Relaxed structures: Fm-3m K2Pt(111) on Fd-3m Si(100)

3 cells of K2Pt(111) on 5 of Si(100), with [10-1] along [001]; the film is strained by +2.5% and −1.4% in the plane and −0.4% along its normal. The learned potential PET-MAD placed the film on the substrate, for up to three pairs of terminations. DFT then relaxed up to 6 Å on each side of the interface, with the rest of the substrate held and the rest of the film rigid, and the same atoms of each slab alone.

The interface (10 H, 36 K, 18 Pt and 85 Si atoms), relaxed in r2SCAN+rVV10:
149
Lattice="3.8403 3.8403 0 -11.5209 7.6806 0 0 0 61.44" pbc="T T F"
H -1.918 1.659 6.729
H -5.758 5.5 6.729
H -1.917 5.5 6.729
H -9.598 9.34 6.729
H -5.758 9.34 6.729
H -1.926 3.691 7.879
H 1.915 3.691 7.879
H -9.606 7.531 7.879
H -5.766 7.531 7.879
H -1.926 7.531 7.879
Si -1.921 2.223 8.102
Si 1.92 2.223 8.102
Si -5.761 6.063 8.102
Si -1.921 6.063 8.102
Si -5.761 9.904 8.102
Si -0.001 1.895 9.394
Si -7.682 5.736 9.394
Si -3.842 5.736 9.394
Si -0.001 5.736 9.394
Si -7.682 9.576 9.394
Si -3.84 3.818 10.75
Si 0 3.818 10.75
Si -7.68 7.658 10.75
Si -3.84 7.658 10.75
Si -7.68 11.498 10.75
Si -5.761 3.842 12.106
Si -1.921 3.842 12.106
Si 1.92 3.842 12.106
Si -9.601 7.683 12.106
Si -5.761 7.683 12.106
Si -1.92 1.92 13.461
Si 1.92 1.92 13.461
Si -5.76 5.76 13.461
Si -1.92 5.76 13.461
Si -5.76 9.601 13.461
Si 0 1.92 14.818
Si -7.681 5.76 14.818
Si -3.84 5.76 14.818
Si 0 5.76 14.818
Si -7.681 9.601 14.818
Si 0 0 16.176
Si -3.84 3.84 16.176
Si 0 3.84 16.176
Si -7.681 7.681 16.176
Si -3.84 7.681 16.176
Si -5.76 3.84 17.534
Si -1.92 3.84 17.534
Si 1.92 3.84 17.534
Si -9.601 7.681 17.534
Si -5.76 7.681 17.534
Si -1.92 1.92 18.892
Si 1.92 1.92 18.892
Si -5.76 5.76 18.892
Si -1.92 5.76 18.892
Si -5.76 9.601 18.892
Si 0 1.92 20.249
Si -7.681 5.76 20.249
Si -3.84 5.76 20.249
Si 0 5.76 20.249
Si -7.681 9.601 20.249
Si 0 0 21.607
Si -3.84 3.84 21.607
Si 0 3.84 21.607
Si -7.681 7.681 21.607
Si -3.84 7.681 21.607
Si -5.76 3.84 22.965
Si -1.92 3.84 22.965
Si 1.92 3.84 22.965
Si -9.601 7.681 22.965
Si -5.76 7.681 22.965
Si -1.92 1.92 24.323
Si 1.92 1.92 24.323
Si -5.76 5.76 24.323
Si -1.92 5.76 24.323
Si -5.76 9.601 24.323
Si 0.001 1.909 25.597
Si -7.675 5.732 25.686
Si -0.018 5.739 25.701
Si -3.842 5.813 25.702
Si -7.669 9.597 25.721
Si 0.008 0.079 27.008
Si -0.045 3.742 26.999
Si -3.912 3.866 27.009
Si -7.637 7.629 27.057
Si -3.822 7.712 27.146
Si -1.998 3.738 28.334
Si 1.897 3.81 28.316
Si -9.571 7.808 28.365
Si -5.73 3.896 28.536
Si -5.744 7.599 28.525
Si 0.94 5.659 29.412
Si -6.487 9.687 29.437
Si -1.482 5.626 29.567
Si -8.866 9.738 29.677
Si -4.995 5.743 29.91
K -0.213 1.736 30.692
K -7.927 7.162 31.123
Pt -0.107 5.067 31.403
Pt -7.354 10.258 31.504
Pt -5.472 5.863 32.145
K -2.632 6.984 32.123
K -2.982 3.78 32.725
K 1.621 2.665 33.262
K -5.171 8.797 33.325
K -0.464 4.791 35.383
K -10.742 7.302 35.398
K -5.623 5.902 35.478
Pt 1.657 2.569 36.418
Pt -3.463 3.849 36.418
Pt -4.743 8.969 36.418
K -1.317 1.704 37.494
K -2.597 6.824 37.494
K -7.717 8.104 37.494
K 1.645 2.582 39.659
K -3.475 3.862 39.659
K -4.755 8.983 39.659
Pt -1.33 1.715 40.729
Pt -2.61 6.836 40.729
Pt -7.73 8.116 40.729
K -0.463 4.691 41.805
K -5.584 5.971 41.805
K -10.704 7.251 41.805
K -1.342 1.729 43.97
K -2.622 6.849 43.97
K -7.742 8.129 43.97
Pt -0.476 4.702 45.04
Pt -5.597 5.982 45.04
Pt -10.717 7.262 45.04
K 1.67 2.557 46.116
K -3.45 3.837 46.116
K -4.73 8.958 46.116
K -0.488 4.716 48.281
K -5.609 5.996 48.281
K -10.729 7.276 48.281
Pt 1.657 2.569 49.351
Pt -3.463 3.849 49.351
Pt -4.743 8.969 49.351
K -1.316 1.705 50.409
K -2.596 6.826 50.409
K -7.717 8.106 50.409
K 1.643 2.605 52.562
K -3.477 3.885 52.562
K -4.757 9.005 52.562
Pt -1.337 1.736 53.628
Pt -2.617 6.856 53.628
Pt -7.737 8.136 53.628
K -0.474 4.72 54.767
K -5.594 6 54.767
K -10.714 7.28 54.767

The strained slab of Fm-3m K2Pt(111) alone (36 K and 18 Pt atoms), relaxed in r2SCAN+rVV10:
54
Lattice="3.8403 3.8403 0 -11.5209 7.6806 0 0 0 38.4" pbc="T T F"
K -1.349 1.703 7.359
K -2.631 6.822 7.361
K -7.752 8.102 7.361
Pt -0.494 4.684 8.416
Pt -5.615 5.963 8.417
Pt -10.736 7.244 8.417
K 1.651 2.539 9.535
K -3.468 3.819 9.535
K -4.751 8.939 9.535
K -0.52 4.712 11.665
K -5.639 5.993 11.665
K -10.759 7.274 11.666
Pt 1.627 2.566 12.738
Pt -3.493 3.846 12.738
Pt -4.773 8.967 12.738
K -1.347 1.702 13.814
K -2.627 6.822 13.814
K -7.747 8.102 13.814
K 1.615 2.58 15.979
K -3.505 3.86 15.979
K -4.785 8.98 15.979
Pt -1.36 1.713 17.049
Pt -2.64 6.833 17.049
Pt -7.76 8.114 17.049
K -0.493 4.689 18.126
K -5.614 5.969 18.126
K -10.734 7.249 18.126
K -1.372 1.726 20.291
K -2.652 6.847 20.291
K -7.772 8.127 20.291
Pt -0.506 4.7 21.361
Pt -5.627 5.98 21.361
Pt -10.747 7.26 21.361
K 1.64 2.555 22.437
K -3.48 3.835 22.437
K -4.76 8.956 22.437
K -0.518 4.713 24.602
K -5.638 5.994 24.602
K -10.759 7.274 24.602
Pt 1.627 2.566 25.672
Pt -3.493 3.846 25.672
Pt -4.773 8.967 25.672
K -1.346 1.703 26.73
K -2.626 6.824 26.73
K -7.747 8.104 26.73
K 1.613 2.603 28.882
K -3.507 3.883 28.882
K -4.787 9.003 28.882
Pt -1.367 1.733 29.948
Pt -2.647 6.854 29.948
Pt -7.767 8.134 29.948
K -0.504 4.717 31.088
K -5.624 5.997 31.088
K -10.744 7.278 31.088
